Relaxed structures: Pnma GaO2H(100) on I4/mmm Sr4P2O(101)

6 cells of GaO2H(100) on 2 of Sr4P2O(101), with [010] along [1-1-1]; the film is strained by +3.2% and −3.0% in the plane and +0.5% along its normal. The learned potential PET-MAD placed the film on the substrate, for up to three pairs of terminations. DFT then relaxed up to 6 Å on each side of the interface, with the rest of the substrate held and the rest of the film rigid, and the same atoms of each slab alone.

The interface (48 Ga, 48 H, 106 O, 20 P and 40 Sr atoms), relaxed in r2SCAN+rVV10:
262
Lattice="2.398 8.3265 0 -9.592 0 0 0 0 56" pbc="T T F"
Sr -7.199 6.709 6.857
Sr -2.403 6.709 6.857
O -4.801 7.309 7.008
O -0.005 7.309 7.008
Sr -7.2 1.104 8.139
Sr -2.404 1.104 8.139
P -7.194 4.094 8.757
P -2.398 4.094 8.757
Sr -4.796 5.967 9.054
Sr 0 5.967 9.054
P -7.199 8.296 9.775
P -2.403 8.296 9.775
Sr -4.798 2.881 10.76
Sr -0.002 2.881 10.76
Sr -7.194 5.599 11.478
O -4.796 5.609 11.479
Sr -2.399 5.599 11.478
O 0 5.609 11.479
Sr -4.796 8.198 12.268
Sr 0 8.198 12.268
P -7.194 2.771 13.14
P -2.398 2.771 13.14
Sr -4.796 4.834 13.761
Sr 0 4.834 13.761
P -7.194 6.898 14.381
P -2.398 6.898 14.381
Sr -4.796 1.471 15.253
Sr 0 1.471 15.253
Sr -7.194 4.144 16.057
O -4.796 4.144 16.057
Sr -2.398 4.144 16.057
O 0 4.144 16.057
Sr -4.796 6.816 16.861
Sr 0 6.816 16.861
P -7.194 1.39 17.733
P -2.398 1.39 17.733
Sr -4.796 3.453 18.353
Sr 0 3.453 18.353
P -7.194 5.516 18.974
P -2.398 5.516 18.974
Sr -4.796 0.09 19.846
Sr 0 0.09 19.846
Sr -7.194 2.762 20.65
O -4.796 2.762 20.65
Sr -2.398 2.762 20.65
O 0 2.762 20.65
Sr -4.796 5.435 21.453
Sr 0 5.435 21.453
P -7.194 0.008 22.325
P -2.398 0.008 22.325
Sr -4.796 2.072 22.946
Sr 0 2.072 22.946
P -7.206 4.186 23.511
P -2.403 4.183 23.524
Sr -2.383 7.139 24.406
Sr -7.233 7.13 24.463
Sr -7.204 1.337 25.285
O -4.802 1.428 25.309
Sr -2.402 1.392 25.319
O -0.009 1.472 25.354
Sr -4.887 4.074 25.81
Sr -0.001 4.052 25.821
P -0.077 7.007 26.827
P -4.91 7.017 26.87
Sr -4.8 1.078 27.814
P -7.126 2.973 27.84
Sr 0.053 1.106 27.898
P -2.376 2.956 27.927
Sr -2.507 5.801 28.193
Sr -7.344 5.802 28.341
H -3.508 3.412 29.659
O -4.797 0.752 30.439
H -8.325 2 30.394
O 0.303 2.174 30.425
O -4.185 3.657 30.41
O 2.025 7.709 30.446
O 1.23 4.97 30.566
O -3.096 6.333 30.581
H -3.876 0.518 30.695
H -6.661 7.484 30.778
H -7.48 4.617 30.863
H -2.218 6.055 30.969
Ga -5.312 2.476 31.367
Ga -0.103 3.813 31.435
Ga -0.885 1.072 31.491
Ga -4.468 5.198 31.477
Ga 0.734 6.609 31.533
Ga -3.658 8.002 31.5
O -2.43 0.007 31.847
O -5.234 6.953 31.818
O -6.809 1.394 31.856
O -1.59 2.776 31.941
O -6.071 4.207 31.898
O -0.855 5.577 31.851
O -9.39 0.678 33.004
O -4.226 2.092 32.961
O 0.977 3.475 32.997
O -3.42 4.877 33.033
O -2.602 7.637 33.034
O 1.789 6.267 33.055
Ga -7.877 1.76 33.424
Ga -2.708 3.144 33.423
Ga -3.494 0.389 33.452
Ga -7.093 4.523 33.478
Ga -1.881 5.912 33.489
Ga -6.257 7.3 33.464
H -1.113 1.145 34.038
H -5.508 2.53 33.987
H -0.312 3.912 34.013
H -4.696 5.295 34.033
H -3.888 8.083 34.04
H 0.506 6.705 34.055
O -7.195 0.037 34.325
O -2.019 1.419 34.332
O -6.405 2.805 34.325
O -1.206 4.21 34.331
O -5.597 5.596 34.334
O -0.408 6.986 34.331
O -4.112 0.541 35.449
O -8.508 1.928 35.449
O -3.312 3.316 35.449
O -7.709 4.704 35.449
O -2.513 6.092 35.449
O -6.909 7.479 35.449
H -5 0.845 35.784
H 0.196 2.233 35.784
H -4.2 3.62 35.784
H 0.995 5.008 35.784
H -3.401 6.396 35.784
H 1.794 7.784 35.784
Ga -7.818 0.201 36.305
Ga -2.622 1.589 36.305
Ga -7.019 2.977 36.305
Ga -1.823 4.365 36.305
Ga -6.219 5.752 36.305
Ga -1.024 7.14 36.305
O -6.304 1.247 36.791
O -1.108 2.634 36.791
O -5.504 4.022 36.791
O -0.309 5.41 36.791
O -4.705 6.798 36.791
O 0.491 8.185 36.791
O -8.893 0.553 37.898
O -3.697 1.94 37.898
O -8.093 3.328 37.898
O -2.898 4.716 37.898
O -7.294 6.104 37.898
O -2.098 7.492 37.898
Ga -5.215 0.896 38.371
Ga -0.019 2.284 38.371
Ga -4.416 3.672 38.371
Ga 0.78 5.059 38.371
Ga -3.616 6.447 38.371
Ga 1.579 7.835 38.371
H -7.59 0.156 38.891
H -2.394 1.544 38.891
H -6.79 2.931 38.891
H -1.594 4.319 38.891
H -5.991 5.707 38.891
H -0.795 7.095 38.891
O -1.509 1.236 39.227
O -5.905 2.624 39.227
O -0.709 4.011 39.227
O -5.106 5.399 39.227
O 0.09 6.787 39.227
O -4.306 8.175 39.227
O -4.605 0.715 40.353
O 0.591 2.103 40.353
O -3.805 3.491 40.353
O 1.39 4.878 40.353
O -3.006 6.266 40.353
O 2.19 7.654 40.353
H -3.72 0.406 40.692
H -8.117 1.793 40.692
H -2.921 3.181 40.692
H -7.317 4.569 40.692
H -2.122 5.957 40.692
H -6.518 7.344 40.692
Ga -0.894 1.054 41.21
Ga -5.291 2.442 41.21
Ga -0.095 3.829 41.21
Ga -4.491 5.217 41.21
Ga 0.704 6.605 41.21
Ga -3.692 7.993 41.21
O -2.409 0.009 41.691
O -6.805 1.396 41.691
O -1.61 2.784 41.691
O -6.006 4.172 41.691
O -0.81 5.56 41.691
O -5.207 6.947 41.691
O 0.183 0.713 42.8
O -4.214 2.1 42.8
O 0.982 3.488 42.8
O -3.414 4.876 42.8
O 1.781 6.264 42.8
O -2.615 7.652 42.8
Ga -3.493 0.368 43.275
Ga -7.89 1.756 43.275
Ga -2.694 3.143 43.275
Ga -7.09 4.531 43.275
Ga -1.895 5.919 43.275
Ga -6.291 7.307 43.275
H -1.113 1.111 43.798
H -5.509 2.498 43.798
H -0.313 3.886 43.798
H -4.71 5.274 43.798
H 0.486 6.662 43.798
H -3.91 8.049 43.798
O -7.197 0.03 44.13
O -2.002 1.418 44.13
O -6.398 2.806 44.13
O -1.202 4.194 44.13
O -5.598 5.581 44.13
O -0.403 6.969 44.13
O -4.102 0.53 45.261
O -8.498 1.917 45.261
O -3.302 3.305 45.261
O -7.699 4.693 45.261
O -2.503 6.081 45.261
O -6.899 7.468 45.261
H -5.005 0.818 45.566
H 0.191 2.205 45.566
H -4.206 3.593 45.566
H 0.99 4.981 45.566
H -3.406 6.369 45.566
H 1.789 7.756 45.566
Ga -7.813 0.199 46.125
Ga -2.618 1.587 46.125
Ga -7.014 2.975 46.125
Ga -1.819 4.363 46.125
Ga -6.215 5.75 46.125
Ga -1.019 7.138 46.125
O -6.281 1.251 46.544
O -1.085 2.639 46.544
O -5.482 4.026 46.544
O -0.286 5.414 46.544
O -4.682 6.802 46.544
O 0.513 8.19 46.544
O -8.834 0.543 47.732
O -3.639 1.931 47.732
O -8.035 3.318 47.732
O -2.839 4.706 47.732
O -7.236 6.094 47.732
O -2.04 7.482 47.732
Ga -5.219 0.901 48.088
Ga -0.024 2.289 48.088
Ga -4.42 3.676 48.088
Ga 0.776 5.064 48.088
Ga -3.621 6.452 48.088
Ga 1.575 7.84 48.088
H -7.344 0.04 48.95
H -2.148 1.427 48.95
H -6.545 2.815 48.95
H -1.349 4.203 48.95
H -5.745 5.591 48.95
H -0.55 6.978 48.95
O -1.225 1.146 49.095
O -5.622 2.534 49.095
O -0.426 3.922 49.095
O -4.822 5.31 49.095
O 0.373 6.697 49.095
O -4.023 8.085 49.095

The strained slab of Pnma GaO2H(100) alone (48 Ga, 48 H and 96 O atoms), relaxed in r2SCAN+rVV10:
192
Lattice="2.398 8.3265 0 -9.592 0 0 0 0 32" pbc="T T F"
O -4.87 0.814 6.696
O 0.324 2.204 6.697
O -4.075 3.592 6.697
O 1.126 4.977 6.696
O -3.271 6.366 6.696
O 1.921 7.754 6.697
H -3.944 0.532 6.812
H -8.343 1.921 6.815
H -3.15 3.31 6.816
H -7.54 4.695 6.813
H -2.345 6.084 6.814
H -6.746 7.473 6.815
Ga -0.872 1.058 7.702
Ga -5.27 2.445 7.701
Ga -0.073 3.834 7.701
Ga -4.469 5.223 7.702
Ga 0.725 6.608 7.701
Ga -3.67 7.997 7.701
O -2.452 0.027 8.068
O -6.851 1.415 8.067
O -1.654 2.804 8.067
O -6.049 4.191 8.066
O -0.857 5.579 8.068
O -5.251 6.968 8.067
O 0.184 0.705 9.245
O -4.213 2.093 9.243
O 0.984 3.481 9.243
O -3.413 4.869 9.244
O 1.783 6.257 9.243
O -2.612 7.645 9.244
Ga -3.479 0.371 9.664
Ga -7.876 1.759 9.665
Ga -2.681 3.146 9.664
Ga -7.076 4.534 9.663
Ga -1.881 5.922 9.665
Ga -6.277 7.309 9.664
H -1.092 1.144 10.238
H -5.49 2.533 10.239
H -0.296 3.918 10.238
H -4.692 5.306 10.238
H 0.504 6.694 10.239
H -3.891 8.082 10.238
O -7.195 0.043 10.536
O -1.998 1.431 10.536
O -6.396 2.819 10.536
O -1.202 4.205 10.536
O -5.598 5.593 10.536
O -0.402 6.982 10.536
O -4.102 0.543 11.659
O -8.498 1.93 11.659
O -3.302 3.318 11.659
O -7.699 4.706 11.659
O -2.503 6.094 11.659
O -6.899 7.481 11.659
H -4.99 0.847 11.994
H 0.206 2.235 11.994
H -4.19 3.622 11.994
H 1.005 5.01 11.994
H -3.391 6.398 11.994
H 1.804 7.786 11.994
Ga -7.808 0.203 12.515
Ga -2.612 1.591 12.515
Ga -7.009 2.979 12.515
Ga -1.813 4.367 12.515
Ga -6.209 5.754 12.515
Ga -1.014 7.142 12.515
O -6.294 1.249 13.002
O -1.098 2.636 13.002
O -5.494 4.024 13.002
O -0.299 5.412 13.002
O -4.695 6.8 13.002
O 0.501 8.187 13.002
O -8.883 0.555 14.108
O -3.687 1.942 14.108
O -8.083 3.33 14.108
O -2.888 4.718 14.108
O -7.284 6.106 14.108
O -2.088 7.494 14.108
Ga -5.205 0.898 14.582
Ga -0.009 2.286 14.582
Ga -4.406 3.674 14.582
Ga 0.79 5.061 14.582
Ga -3.606 6.449 14.582
Ga 1.589 7.837 14.582
H -7.579 0.158 15.101
H -2.384 1.546 15.101
H -6.78 2.933 15.101
H -1.585 4.321 15.101
H -5.981 5.709 15.101
H -0.785 7.097 15.101
O -1.499 1.238 15.437
O -5.895 2.626 15.437
O -0.699 4.013 15.437
O -5.096 5.401 15.437
O 0.1 6.789 15.437
O -4.296 8.177 15.437
O -4.595 0.717 16.563
O 0.601 2.105 16.563
O -3.795 3.493 16.563
O 1.4 4.88 16.563
O -2.996 6.268 16.563
O 2.2 7.656 16.563
H -3.71 0.408 16.903
H -8.107 1.795 16.903
H -2.911 3.183 16.903
H -7.307 4.571 16.903
H -2.112 5.959 16.903
H -6.508 7.346 16.903
Ga -0.884 1.056 17.421
Ga -5.28 2.443 17.421
Ga -0.085 3.831 17.421
Ga -4.481 5.219 17.421
Ga 0.714 6.607 17.421
Ga -3.682 7.995 17.421
O -2.399 0.011 17.901
O -6.796 1.398 17.901
O -1.6 2.786 17.901
O -5.996 4.174 17.901
O -0.8 5.562 17.901
O -5.197 6.949 17.901
O 0.193 0.715 19.011
O -4.204 2.103 19.011
O 0.992 3.49 19.011
O -3.404 4.878 19.011
O 1.791 6.266 19.011
O -2.605 7.654 19.011
Ga -3.483 0.37 19.486
Ga -7.88 1.758 19.486
Ga -2.684 3.145 19.486
Ga -7.08 4.533 19.486
Ga -1.885 5.921 19.486
Ga -6.281 7.309 19.486
H -1.103 1.113 20.008
H -5.499 2.5 20.008
H -0.303 3.888 20.008
H -4.7 5.276 20.008
H 0.496 6.664 20.008
H -3.9 8.051 20.008
O -7.187 0.032 20.34
O -1.992 1.42 20.34
O -6.388 2.808 20.34
O -1.192 4.196 20.34
O -5.588 5.583 20.34
O -0.393 6.971 20.34
O -4.092 0.532 21.471
O -8.488 1.919 21.471
O -3.292 3.307 21.471
O -7.689 4.695 21.471
O -2.493 6.083 21.471
O -6.889 7.47 21.471
H -4.995 0.82 21.777
H 0.201 2.208 21.777
H -4.196 3.595 21.777
H 1 4.983 21.777
H -3.396 6.371 21.777
H 1.799 7.758 21.777
Ga -7.803 0.201 22.335
Ga -2.608 1.589 22.335
Ga -7.004 2.977 22.335
Ga -1.809 4.365 22.335
Ga -6.205 5.752 22.335
Ga -1.009 7.14 22.335
O -6.271 1.253 22.754
O -1.075 2.641 22.754
O -5.472 4.028 22.754
O -0.276 5.416 22.754
O -4.672 6.804 22.754
O 0.523 8.192 22.754
O -8.824 0.545 23.943
O -3.629 1.933 23.943
O -8.025 3.32 23.943
O -2.829 4.708 23.943
O -7.226 6.096 23.943
O -2.03 7.484 23.943
Ga -5.209 0.903 24.298
Ga -0.014 2.291 24.298
Ga -4.41 3.679 24.298
Ga 0.786 5.066 24.298
Ga -3.611 6.454 24.298
Ga 1.585 7.842 24.298
H -7.334 0.042 25.16
H -2.138 1.429 25.16
H -6.535 2.817 25.16
H -1.339 4.205 25.16
H -5.735 5.593 25.16
H -0.54 6.98 25.16
O -1.215 1.148 25.306
O -5.612 2.536 25.306
O -0.416 3.924 25.306
O -4.812 5.312 25.306
O 0.383 6.699 25.306
O -4.013 8.087 25.306

The interface (48 Ga, 48 H, 106 O, 20 P and 40 Sr atoms), relaxed in r2SCAN+rVV10:
262
Lattice="2.398 8.3265 0 -9.592 0 0 0 0 56" pbc="T T F"
Sr -7.208 1.209 6.728
Sr -2.412 1.209 6.728
P -7.193 3.919 7.415
P -2.397 3.919 7.415
Sr -4.794 5.806 7.358
Sr 0.002 5.806 7.358
P -7.207 8.236 8.174
P -2.411 8.236 8.174
Sr -4.8 2.813 9.322
Sr -0.004 2.813 9.322
O -4.797 5.59 9.847
O -0.001 5.59 9.847
Sr -7.195 5.558 9.909
Sr -2.399 5.558 9.909
Sr -4.798 8.115 10.669
Sr -0.002 8.115 10.669
P -7.194 2.771 11.591
P -2.398 2.771 11.591
Sr -4.796 4.834 12.212
Sr 0 4.834 12.212
P -7.194 6.898 12.832
P -2.398 6.898 12.832
Sr -4.796 1.471 13.704
Sr 0 1.471 13.704
Sr -7.194 4.144 14.508
O -4.796 4.144 14.508
Sr -2.398 4.144 14.508
O 0 4.144 14.508
Sr -4.796 6.816 15.312
Sr 0 6.816 15.312
P -7.194 1.39 16.184
P -2.398 1.39 16.184
Sr -4.796 3.453 16.805
Sr 0 3.453 16.805
P -7.194 5.516 17.425
P -2.398 5.516 17.425
Sr -4.796 0.09 18.297
Sr 0 0.09 18.297
Sr -7.194 2.762 19.101
O -4.796 2.762 19.101
Sr -2.398 2.762 19.101
O 0 2.762 19.101
Sr -4.796 5.435 19.905
Sr 0 5.435 19.905
P -7.194 0.008 20.777
P -2.398 0.008 20.777
Sr -4.796 2.072 21.397
Sr 0 2.072 21.397
P -7.194 4.135 22.018
P -2.398 4.135 22.018
Sr -7.194 7.035 22.89
Sr -2.398 7.035 22.89
Sr -7.196 1.314 23.699
O -4.797 1.297 23.695
Sr -2.4 1.319 23.687
O -0.004 1.289 23.691
Sr -4.795 4.03 24.414
Sr 0.006 4.034 24.422
P -4.785 6.955 25.381
P 0.005 6.956 25.389
Sr -4.778 0.918 26.123
Sr -0.028 0.917 26.119
P -7.211 2.832 26.366
P -2.413 2.83 26.375
Sr -7.162 5.801 27.056
Sr -2.387 5.799 27.057
O -7.196 7.909 28.233
O -2.407 7.911 28.247
Sr -7.191 0.244 28.265
Sr -2.389 0.178 28.356
O -6.224 2.588 30.635
O -1.032 4.027 30.631
O -5.404 5.409 30.602
O -0.219 6.82 30.585
O -1.937 1.264 30.7
H -7.15 2.882 30.745
H -1.964 4.297 30.743
H -6.327 5.715 30.684
H -1.161 7.078 30.678
O -4.764 8.209 30.753
H -8.076 0.145 31.032
H -2.834 1.558 30.999
Ga -0.63 2.399 31.633
Ga -5.027 3.764 31.619
Ga 0.173 5.16 31.631
Ga -5.811 0.982 31.669
Ga -4.226 6.534 31.665
Ga 0.988 7.929 31.669
O 0.145 0.653 32.024
O -4.235 2.023 32.03
O 0.951 3.417 32.012
O -3.455 4.793 32.019
O 1.736 6.192 32.02
O -2.661 7.57 32.018
O -6.877 1.345 33.206
O -1.684 2.735 33.189
O -6.082 4.119 33.17
O -0.89 5.517 33.172
O -5.291 6.897 33.202
O -0.089 8.281 33.199
Ga -8.411 0.296 33.643
Ga -3.21 1.681 33.639
Ga -7.612 3.069 33.611
Ga -2.414 4.457 33.612
Ga -6.814 5.838 33.614
Ga -1.622 7.231 33.617
H -5.603 0.911 34.206
H -0.411 2.296 34.192
H -4.796 3.679 34.182
H 0.398 5.072 34.187
H -4.01 6.454 34.198
H 1.19 7.843 34.203
O -4.695 0.619 34.495
O 0.496 2.011 34.492
O -3.892 3.398 34.491
O 1.302 4.784 34.487
O -3.101 6.171 34.489
O 2.098 7.557 34.494
O -7.785 0.121 35.615
O -2.59 1.509 35.615
O -6.986 2.897 35.615
O -1.79 4.285 35.615
O -6.187 5.672 35.615
O -0.991 7.06 35.615
H -1.702 1.205 35.951
H -6.098 2.593 35.951
H -0.902 3.98 35.951
H -5.299 5.368 35.951
H -0.103 6.756 35.951
H -4.5 8.144 35.951
Ga -4.079 0.461 36.472
Ga -8.475 1.848 36.472
Ga -3.28 3.236 36.472
Ga -7.676 4.624 36.472
Ga -2.481 6.012 36.472
Ga -6.877 7.399 36.472
O -0.398 0.803 36.958
O -4.794 2.191 36.958
O 0.401 3.579 36.958
O -3.995 4.966 36.958
O 1.201 6.354 36.958
O -3.196 7.742 36.958
O -3.005 0.109 38.064
O -7.401 1.497 38.064
O -2.205 2.885 38.064
O -6.602 4.272 38.064
O -1.406 5.66 38.064
O -5.802 7.048 38.064
Ga -1.487 1.153 38.538
Ga -5.883 2.541 38.538
Ga -0.687 3.929 38.538
Ga -5.084 5.317 38.538
Ga 0.112 6.705 38.538
Ga -4.284 8.092 38.538
H -4.308 0.506 39.057
H -8.704 1.894 39.057
H -3.509 3.282 39.057
H -7.905 4.669 39.057
H -2.709 6.057 39.057
H -7.105 7.445 39.057
O -5.193 0.814 39.393
O 0.003 2.202 39.393
O -4.393 3.589 39.393
O 0.802 4.977 39.393
O -3.594 6.365 39.393
O 1.601 7.753 39.393
O -2.097 1.335 40.519
O -6.493 2.722 40.519
O -1.298 4.11 40.519
O -5.694 5.498 40.519
O -0.498 6.886 40.519
O -4.895 8.273 40.519
H -8.177 0.256 40.859
H -2.981 1.644 40.859
H -7.378 3.032 40.859
H -2.182 4.42 40.859
H -6.578 5.807 40.859
H -1.383 7.195 40.859
Ga -5.807 0.996 41.377
Ga -0.612 2.384 41.377
Ga -5.008 3.772 41.377
Ga 0.188 5.159 41.377
Ga -4.209 6.547 41.377
Ga 0.987 7.935 41.377
O 0.104 0.653 41.858
O -4.293 2.041 41.858
O 0.903 3.429 41.858
O -3.493 4.817 41.858
O 1.702 6.204 41.858
O -2.694 7.592 41.858
O -6.884 1.337 42.967
O -1.689 2.725 42.967
O -6.085 4.112 42.967
O -0.889 5.5 42.967
O -5.286 6.888 42.967
O -0.09 8.276 42.967
Ga -8.404 0.294 43.442
Ga -3.208 1.682 43.442
Ga -7.604 3.07 43.442
Ga -2.409 4.457 43.442
Ga -6.805 5.845 43.442
Ga -1.609 7.233 43.442
H -5.589 0.939 43.965
H -0.393 2.327 43.965
H -4.79 3.715 43.965
H 0.406 5.102 43.965
H -3.99 6.49 43.965
H 1.205 7.878 43.965
O -4.7 0.632 44.296
O 0.495 2.019 44.296
O -3.901 3.407 44.296
O 1.295 4.795 44.296
O -3.102 6.183 44.296
O 2.094 7.57 44.296
O -7.796 0.132 45.428
O -2.6 1.52 45.428
O -6.996 2.908 45.428
O -1.801 4.296 45.428
O -6.197 5.683 45.428
O -1.001 7.071 45.428
H -1.697 1.232 45.733
H -6.093 2.62 45.733
H -0.897 4.008 45.733
H -5.294 5.395 45.733
H -0.098 6.783 45.733
H -4.494 8.171 45.733
Ga -4.084 0.463 46.291
Ga -8.48 1.85 46.291
Ga -3.284 3.238 46.291
Ga -7.681 4.626 46.291
Ga -2.485 6.014 46.291
Ga -6.881 7.401 46.291
O -0.421 0.799 46.711
O -4.817 2.187 46.711
O 0.379 3.574 46.711
O -4.018 4.962 46.711
O 1.178 6.35 46.711
O -3.218 7.738 46.711
O -3.063 0.119 47.899
O -7.459 1.507 47.899
O -2.264 2.895 47.899
O -6.66 4.282 47.899
O -1.464 5.67 47.899
O -5.861 7.058 47.899
Ga -1.482 1.149 48.254
Ga -5.879 2.537 48.254
Ga -0.683 3.924 48.254
Ga -5.079 5.312 48.254
Ga 0.116 6.7 48.254
Ga -4.28 8.087 48.254
H -4.553 0.622 49.117
H -8.95 2.01 49.117
H -3.754 3.398 49.117
H -8.15 4.785 49.117
H -2.955 6.173 49.117
H -7.351 7.561 49.117
O -5.476 0.903 49.262
O -0.281 2.291 49.262
O -4.677 3.679 49.262
O 0.519 5.067 49.262
O -3.878 6.454 49.262
O 1.318 7.842 49.262
